Relaxed structures from a DFT study of Ca on Ru's site at the coherent twin boundary on (10-12) in Ru (P63/mmc)

They can include metastable forms and reference structures, such as a clean host or a free molecule. Learned potentials proposed many of the starting structures, and made any amorphous part.

A guest at one site (CaRu263), relaxed in r2SCAN:
264
Lattice="8.1128 -6.3332 0 8.1128 6.3332 0 0 0 34.8499" pbc="T T T"
Ru 8.113 5.846 0.422
Ru 2.687 -0.386 0.459
Ru 5.406 -0.388 0.462
Ru 8.113 -0.421 0.465
Ru 10.82 -0.388 0.462
Ru 13.538 -0.386 0.459
Ru 5.328 -4.148 0.981
Ca 8.113 -4.143 0.987
Ru 10.898 -4.148 0.981
Ru 5.4 2.194 0.974
Ru 8.113 2.177 0.978
Ru 10.826 2.194 0.974
Ru 4.049 -2.129 2.031
Ru 12.177 -2.129 2.031
Ru 6.764 4.182 2.017
Ru 9.462 4.182 2.017
Ru 6.714 -2.057 2.072
Ru 9.512 -2.057 2.072
Ru 1.394 0.405 2.61
Ru 14.831 0.405 2.61
Ru 4.049 0.459 2.566
Ru 6.767 0.483 2.567
Ru 9.458 0.483 2.567
Ru 12.176 0.459 2.566
Ru 5.429 -3.852 3.612
Ru 10.797 -3.852 3.612
Ru 5.403 2.477 3.628
Ru 8.113 2.472 3.619
Ru 10.823 2.477 3.628
Ru 8.113 -3.833 3.724
Ru 2.692 -1.268 4.125
Ru 5.397 -1.262 4.144
Ru 8.113 -1.27 4.111
Ru 10.828 -1.262 4.144
Ru 13.533 -1.268 4.125
Ru 8.113 5.067 4.119
Ru 1.354 0.728 5.217
Ru 4.051 0.727 5.205
Ru 6.758 0.725 5.2
Ru 9.468 0.725 5.2
Ru 12.175 0.727 5.205
Ru 14.872 0.728 5.217
Ru 4.061 -3.03 5.729
Ru 12.165 -3.03 5.729
Ru 6.76 3.301 5.737
Ru 9.465 3.301 5.737
Ru 6.748 -3.019 5.761
Ru 9.478 -3.019 5.761
Ru 2.706 -1.042 6.708
Ru 5.406 -1.03 6.7
Ru 8.113 -1.026 6.705
Ru 10.82 -1.03 6.7
Ru 13.519 -1.042 6.708
Ru 8.113 5.296 6.702
Ru 5.409 1.707 7.346
Ru 8.113 1.686 7.329
Ru 10.817 1.707 7.346
Ru 8.113 -4.631 7.35
Ru 2.705 1.697 7.35
Ru 13.52 1.697 7.35
Ru 1.35 -0.153 8.649
Ru 14.876 -0.153 8.649
Ru 4.056 -2.74 8.655
Ru 6.76 -2.738 8.66
Ru 9.466 -2.738 8.66
Ru 12.17 -2.74 8.655
Ru 4.061 -0.152 8.651
Ru 12.165 -0.152 8.651
Ru 6.752 -0.149 8.652
Ru 9.473 -0.149 8.652
Ru 6.762 3.592 8.657
Ru 9.464 3.592 8.657
Ru 8.113 -4.636 9.964
Ru 2.703 1.695 9.964
Ru 5.408 1.699 9.959
Ru 8.113 1.69 9.964
Ru 10.818 1.699 9.959
Ru 13.523 1.695 9.964
Ru 2.704 -1.033 10.597
Ru 5.409 -1.032 10.601
Ru 8.113 -1.028 10.596
Ru 10.817 -1.032 10.601
Ru 13.521 -1.033 10.597
Ru 8.113 5.303 10.599
Ru 4.056 -3.029 11.567
Ru 6.761 -3.028 11.568
Ru 9.465 -3.028 11.568
Ru 12.169 -3.029 11.567
Ru 6.761 3.305 11.565
Ru 9.464 3.305 11.565
Ru 1.352 0.723 12.099
Ru 4.056 0.723 12.098
Ru 6.76 0.724 12.099
Ru 9.465 0.724 12.099
Ru 12.169 0.723 12.098
Ru 14.873 0.723 12.099
Ru 2.704 -1.268 13.174
Ru 5.409 -1.267 13.175
Ru 8.113 -1.268 13.175
Ru 10.817 -1.267 13.175
Ru 13.521 -1.268 13.174
Ru 8.113 5.065 13.175
Ru 5.408 -3.858 13.67
Ru 8.113 -3.857 13.669
Ru 10.817 -3.858 13.67
Ru 5.409 2.476 13.669
Ru 8.113 2.476 13.669
Ru 10.817 2.476 13.669
Ru 1.352 0.457 14.725
Ru 4.056 0.457 14.726
Ru 6.761 0.457 14.725
Ru 9.465 0.457 14.725
Ru 12.169 0.457 14.726
Ru 14.873 0.457 14.725
Ru 4.056 -2.136 15.265
Ru 6.761 -2.136 15.266
Ru 9.465 -2.136 15.266
Ru 12.169 -2.136 15.265
Ru 6.761 4.197 15.265
Ru 9.465 4.197 15.265
Ru 5.408 -4.145 16.301
Ru 8.113 -4.145 16.302
Ru 10.817 -4.145 16.301
Ru 5.409 2.188 16.302
Ru 8.113 2.188 16.302
Ru 10.817 2.188 16.302
Ru 2.704 -0.396 16.82
Ru 5.408 -0.396 16.82
Ru 8.113 -0.396 16.82
Ru 10.817 -0.396 16.82
Ru 13.521 -0.396 16.82
Ru 8.113 5.937 16.819
Ru 4.056 -2.416 17.886
Ru 6.76 -2.416 17.886
Ru 9.465 -2.416 17.886
Ru 12.169 -2.416 17.886
Ru 6.761 3.917 17.886
Ru 9.465 3.917 17.886
Ru 6.761 -5.001 18.404
Ru 9.465 -5.001 18.404
Ru 4.056 1.333 18.404
Ru 6.76 1.332 18.404
Ru 9.465 1.332 18.404
Ru 12.169 1.333 18.404
Ru 2.704 -0.676 19.44
Ru 5.409 -0.676 19.44
Ru 8.113 -0.676 19.44
Ru 10.817 -0.676 19.44
Ru 13.521 -0.676 19.44
Ru 8.113 5.657 19.441
Ru 5.408 -3.27 19.98
Ru 8.113 -3.27 19.981
Ru 10.817 -3.27 19.98
Ru 5.409 3.063 19.981
Ru 8.113 3.064 19.98
Ru 10.817 3.063 19.981
Ru 1.352 1.045 21.037
Ru 4.057 1.045 21.037
Ru 6.76 1.045 21.036
Ru 9.465 1.045 21.036
Ru 12.169 1.045 21.037
Ru 14.874 1.045 21.037
Ru 4.056 -1.545 21.531
Ru 6.76 -1.545 21.53
Ru 9.465 -1.545 21.53
Ru 12.169 -1.545 21.531
Ru 6.761 4.788 21.531
Ru 9.465 4.788 21.531
Ru 5.409 -3.535 22.609
Ru 8.113 -3.535 22.608
Ru 10.817 -3.535 22.609
Ru 5.408 2.798 22.608
Ru 8.113 2.798 22.609
Ru 10.817 2.798 22.608
Ru 8.113 -6.117 23.138
Ru 2.705 0.217 23.137
Ru 5.409 0.216 23.139
Ru 8.113 0.217 23.136
Ru 10.817 0.216 23.139
Ru 13.521 0.217 23.137
Ru 4.057 -1.78 24.107
Ru 6.76 -1.781 24.106
Ru 9.465 -1.781 24.106
Ru 12.169 -1.78 24.107
Ru 6.76 4.554 24.106
Ru 9.465 4.554 24.106
Ru 6.761 -4.514 24.747
Ru 9.465 -4.514 24.747
Ru 4.056 1.819 24.747
Ru 6.761 1.818 24.747
Ru 9.464 1.818 24.747
Ru 12.169 1.819 24.747
Ru 5.409 -2.663 26.053
Ru 8.113 -2.66 26.053
Ru 10.816 -2.663 26.053
Ru 2.704 -0.072 26.06
Ru 5.41 -0.075 26.053
Ru 8.113 -0.066 26.066
Ru 10.816 -0.075 26.053
Ru 13.522 -0.072 26.06
Ru 5.41 3.671 26.052
Ru 8.113 3.671 26.052
Ru 10.815 3.671 26.052
Ru 8.113 6.26 26.054
Ru 6.762 -4.515 27.363
Ru 9.464 -4.515 27.363
Ru 4.058 1.82 27.363
Ru 6.761 1.818 27.36
Ru 9.464 1.818 27.36
Ru 12.167 1.82 27.363
Ru 4.056 -1.79 27.998
Ru 6.761 -1.789 28.004
Ru 9.465 -1.789 28.004
Ru 12.17 -1.79 27.998
Ru 6.762 4.541 28.001
Ru 9.464 4.541 28.001
Ru 8.113 -6.119 28.973
Ru 2.707 0.208 28.961
Ru 5.409 0.208 28.973
Ru 8.113 0.21 28.966
Ru 10.817 0.208 28.973
Ru 13.518 0.208 28.961
Ru 5.409 -3.537 29.499
Ru 8.113 -3.54 29.506
Ru 10.817 -3.537 29.499
Ru 5.41 2.787 29.502
Ru 8.113 2.801 29.514
Ru 10.815 2.787 29.502
Ru 4.056 -1.551 30.572
Ru 6.762 -1.551 30.58
Ru 9.464 -1.551 30.58
Ru 12.169 -1.551 30.572
Ru 6.76 4.781 30.58
Ru 9.466 4.781 30.58
Ru 1.353 1.036 31.052
Ru 4.059 1.038 31.074
Ru 6.758 1.037 31.07
Ru 9.468 1.037 31.07
Ru 12.166 1.038 31.074
Ru 14.873 1.036 31.052
Ru 5.403 -3.281 32.122
Ru 10.822 -3.281 32.122
Ru 5.41 3.061 32.143
Ru 8.113 3.052 32.132
Ru 10.815 3.061 32.143
Ru 8.113 -3.284 32.155
Ru 2.714 -0.698 32.661
Ru 5.408 -0.686 32.68
Ru 8.113 -0.686 32.678
Ru 10.818 -0.686 32.68
Ru 13.511 -0.698 32.661
Ru 8.113 5.66 32.683
Ru 6.72 -5.044 33.639
Ru 9.505 -5.044 33.639
Ru 4.059 1.323 33.705
Ru 6.764 1.323 33.717
Ru 9.461 1.323 33.717
Ru 12.166 1.323 33.705
Ru 4.059 -2.42 34.242
Ru 6.722 -2.369 34.192
Ru 9.503 -2.369 34.192
Ru 12.166 -2.42 34.242
Ru 6.759 3.897 34.228
Ru 9.467 3.897 34.228

A guest at one site (CaRu263), relaxed in r2SCAN:
264
Lattice="8.1128 -6.3332 0 8.1128 6.3332 0 0 0 34.8499" pbc="T T T"
Ru 2.714 -0.404 0.467
Ru 5.325 -0.399 0.46
Ca 8.113 -0.401 0.458
Ru 10.901 -0.399 0.46
Ru 13.512 -0.404 0.467
Ru 8.113 5.943 0.462
Ru 5.404 -4.157 0.978
Ru 10.822 -4.157 0.978
Ru 8.113 -4.127 0.976
Ru 5.429 2.174 0.982
Ru 10.797 2.174 0.982
Ru 8.113 2.281 1.015
Ru 4.059 -2.14 2.018
Ru 12.167 -2.14 2.018
Ru 6.756 4.217 2.038
Ru 9.469 4.217 2.038
Ru 6.72 -2.192 2.072
Ru 9.505 -2.192 2.072
Ru 1.346 0.464 2.565
Ru 4.053 0.464 2.578
Ru 6.718 0.503 2.647
Ru 9.507 0.503 2.647
Ru 12.172 0.464 2.578
Ru 14.879 0.464 2.565
Ru 5.408 -3.85 3.623
Ru 10.817 -3.85 3.623
Ru 8.113 -3.849 3.626
Ru 5.398 2.494 3.639
Ru 8.113 2.47 3.619
Ru 10.828 2.494 3.639
Ru 2.703 -1.266 4.115
Ru 5.405 -1.26 4.134
Ru 8.113 -1.253 4.099
Ru 10.82 -1.26 4.134
Ru 13.523 -1.266 4.115
Ru 8.113 5.074 4.124
Ru 1.355 0.724 5.208
Ru 4.055 0.725 5.207
Ru 6.758 0.727 5.228
Ru 9.467 0.727 5.228
Ru 12.171 0.725 5.207
Ru 14.871 0.724 5.208
Ru 4.056 -3.026 5.742
Ru 6.762 -3.026 5.735
Ru 9.464 -3.026 5.735
Ru 12.17 -3.026 5.742
Ru 6.757 3.308 5.735
Ru 9.468 3.308 5.735
Ru 2.703 -1.024 6.703
Ru 5.407 -1.038 6.708
Ru 8.113 -1.029 6.696
Ru 10.819 -1.038 6.708
Ru 13.522 -1.024 6.703
Ru 8.113 5.296 6.695
Ru 8.113 -4.628 7.344
Ru 2.703 1.7 7.34
Ru 5.405 1.707 7.35
Ru 8.113 1.696 7.337
Ru 10.821 1.707 7.35
Ru 13.523 1.7 7.34
Ru 4.058 -2.74 8.663
Ru 6.759 -2.741 8.653
Ru 9.467 -2.741 8.653
Ru 12.167 -2.74 8.663
Ru 1.35 -0.151 8.651
Ru 4.057 -0.152 8.652
Ru 6.761 -0.152 8.65
Ru 9.465 -0.152 8.65
Ru 12.169 -0.152 8.652
Ru 14.876 -0.151 8.651
Ru 6.759 3.596 8.662
Ru 9.466 3.596 8.662
Ru 8.113 -4.634 9.954
Ru 2.703 1.696 9.961
Ru 5.408 1.698 9.96
Ru 8.113 1.696 9.958
Ru 10.817 1.698 9.96
Ru 13.522 1.696 9.961
Ru 2.703 -1.032 10.597
Ru 5.409 -1.032 10.598
Ru 8.113 -1.033 10.598
Ru 10.817 -1.032 10.598
Ru 13.522 -1.032 10.597
Ru 8.113 5.3 10.598
Ru 4.057 -3.029 11.566
Ru 6.76 -3.03 11.567
Ru 9.465 -3.03 11.567
Ru 12.169 -3.029 11.566
Ru 6.761 3.303 11.566
Ru 9.464 3.303 11.566
Ru 1.351 0.723 12.097
Ru 4.057 0.722 12.098
Ru 6.761 0.722 12.098
Ru 9.464 0.722 12.098
Ru 12.169 0.722 12.098
Ru 14.874 0.723 12.097
Ru 2.704 -1.269 13.175
Ru 5.409 -1.268 13.174
Ru 8.113 -1.269 13.175
Ru 10.817 -1.268 13.174
Ru 13.521 -1.269 13.175
Ru 8.113 5.065 13.174
Ru 5.408 -3.858 13.669
Ru 8.113 -3.858 13.668
Ru 10.817 -3.858 13.669
Ru 5.408 2.475 13.668
Ru 8.113 2.475 13.669
Ru 10.817 2.475 13.668
Ru 1.352 0.456 14.725
Ru 4.056 0.456 14.725
Ru 6.761 0.456 14.725
Ru 9.465 0.456 14.725
Ru 12.169 0.456 14.725
Ru 14.873 0.456 14.725
Ru 4.056 -2.137 15.265
Ru 6.761 -2.137 15.265
Ru 9.465 -2.137 15.265
Ru 12.169 -2.137 15.265
Ru 6.76 4.196 15.265
Ru 9.465 4.196 15.265
Ru 5.409 -4.146 16.301
Ru 8.113 -4.146 16.301
Ru 10.817 -4.146 16.301
Ru 5.409 2.187 16.301
Ru 8.113 2.187 16.3
Ru 10.817 2.187 16.301
Ru 2.704 -0.398 16.82
Ru 5.408 -0.397 16.819
Ru 8.113 -0.398 16.82
Ru 10.817 -0.397 16.819
Ru 13.521 -0.398 16.82
Ru 8.113 5.936 16.819
Ru 4.057 -2.418 17.885
Ru 6.761 -2.418 17.885
Ru 9.465 -2.418 17.885
Ru 12.169 -2.418 17.885
Ru 6.761 3.915 17.885
Ru 9.465 3.915 17.885
Ru 6.761 -5.002 18.404
Ru 9.465 -5.002 18.404
Ru 4.056 1.331 18.403
Ru 6.761 1.331 18.404
Ru 9.465 1.331 18.404
Ru 12.169 1.331 18.403
Ru 2.704 -0.678 19.44
Ru 5.409 -0.678 19.44
Ru 8.113 -0.678 19.44
Ru 10.817 -0.678 19.44
Ru 13.521 -0.678 19.44
Ru 8.113 5.655 19.44
Ru 5.408 -3.271 19.98
Ru 8.113 -3.272 19.98
Ru 10.817 -3.271 19.98
Ru 5.408 3.062 19.98
Ru 8.113 3.062 19.98
Ru 10.817 3.062 19.98
Ru 1.352 1.043 21.036
Ru 4.057 1.043 21.036
Ru 6.761 1.043 21.036
Ru 9.465 1.043 21.036
Ru 12.169 1.043 21.036
Ru 14.874 1.043 21.036
Ru 4.056 -1.547 21.53
Ru 6.761 -1.547 21.53
Ru 9.465 -1.547 21.53
Ru 12.169 -1.547 21.53
Ru 6.76 4.787 21.53
Ru 9.465 4.787 21.53
Ru 5.408 -3.538 22.608
Ru 8.113 -3.537 22.607
Ru 10.817 -3.538 22.608
Ru 5.409 2.796 22.607
Ru 8.113 2.797 22.608
Ru 10.817 2.796 22.607
Ru 8.113 -6.12 23.14
Ru 2.705 0.214 23.138
Ru 5.409 0.215 23.138
Ru 8.113 0.215 23.138
Ru 10.817 0.215 23.138
Ru 13.521 0.214 23.138
Ru 4.057 -1.784 24.107
Ru 6.761 -1.782 24.107
Ru 9.465 -1.782 24.107
Ru 12.168 -1.784 24.107
Ru 6.761 4.55 24.106
Ru 9.465 4.55 24.106
Ru 6.759 -4.514 24.745
Ru 9.467 -4.514 24.745
Ru 4.056 1.82 24.744
Ru 6.761 1.82 24.746
Ru 9.465 1.82 24.746
Ru 12.169 1.82 24.744
Ru 8.113 6.259 26.044
Ru 5.409 -2.663 26.053
Ru 8.113 -2.666 26.052
Ru 10.816 -2.663 26.053
Ru 2.705 -0.072 26.058
Ru 5.409 -0.074 26.052
Ru 8.113 -0.075 26.054
Ru 10.816 -0.074 26.052
Ru 13.521 -0.072 26.058
Ru 5.409 3.672 26.054
Ru 8.113 3.672 26.054
Ru 10.817 3.672 26.054
Ru 6.76 -4.521 27.358
Ru 9.465 -4.521 27.358
Ru 4.056 1.82 27.363
Ru 6.76 1.819 27.362
Ru 9.465 1.819 27.362
Ru 12.17 1.82 27.363
Ru 4.057 -1.789 28.004
Ru 6.762 -1.784 27.996
Ru 9.464 -1.784 27.996
Ru 12.169 -1.789 28.004
Ru 6.762 4.55 28
Ru 9.464 4.55 28
Ru 8.113 -6.113 28.985
Ru 2.702 0.209 28.966
Ru 5.407 0.215 28.964
Ru 8.113 0.214 28.967
Ru 10.819 0.215 28.964
Ru 13.524 0.209 28.966
Ru 5.406 -3.54 29.507
Ru 8.113 -3.54 29.498
Ru 10.819 -3.54 29.507
Ru 5.406 2.798 29.498
Ru 8.113 2.797 29.505
Ru 10.82 2.798 29.498
Ru 6.748 -1.56 30.564
Ru 9.478 -1.56 30.564
Ru 4.059 -1.55 30.585
Ru 12.167 -1.55 30.585
Ru 6.759 4.787 30.575
Ru 9.467 4.787 30.575
Ru 1.354 1.04 31.078
Ru 4.059 1.034 31.073
Ru 6.757 1.035 31.062
Ru 9.468 1.035 31.062
Ru 12.167 1.034 31.073
Ru 14.871 1.04 31.078
Ru 5.396 -3.28 32.115
Ru 8.113 -3.268 32.143
Ru 10.83 -3.28 32.115
Ru 5.421 3.059 32.133
Ru 8.113 3.056 32.14
Ru 10.805 3.059 32.133
Ru 8.113 -0.702 32.582
Ru 2.709 -0.683 32.672
Ru 5.424 -0.686 32.692
Ru 10.801 -0.686 32.692
Ru 13.517 -0.683 32.672
Ru 8.113 5.653 32.68
Ru 6.768 -5.03 33.716
Ru 9.458 -5.03 33.716
Ru 4.06 1.324 33.72
Ru 12.166 1.324 33.72
Ru 6.72 1.378 33.671
Ru 9.506 1.378 33.671
Ru 6.72 -2.494 34.191
Ru 9.506 -2.494 34.191
Ru 4.05 -2.427 34.23
Ru 12.176 -2.427 34.23
Ru 6.764 3.927 34.247
Ru 9.462 3.927 34.247
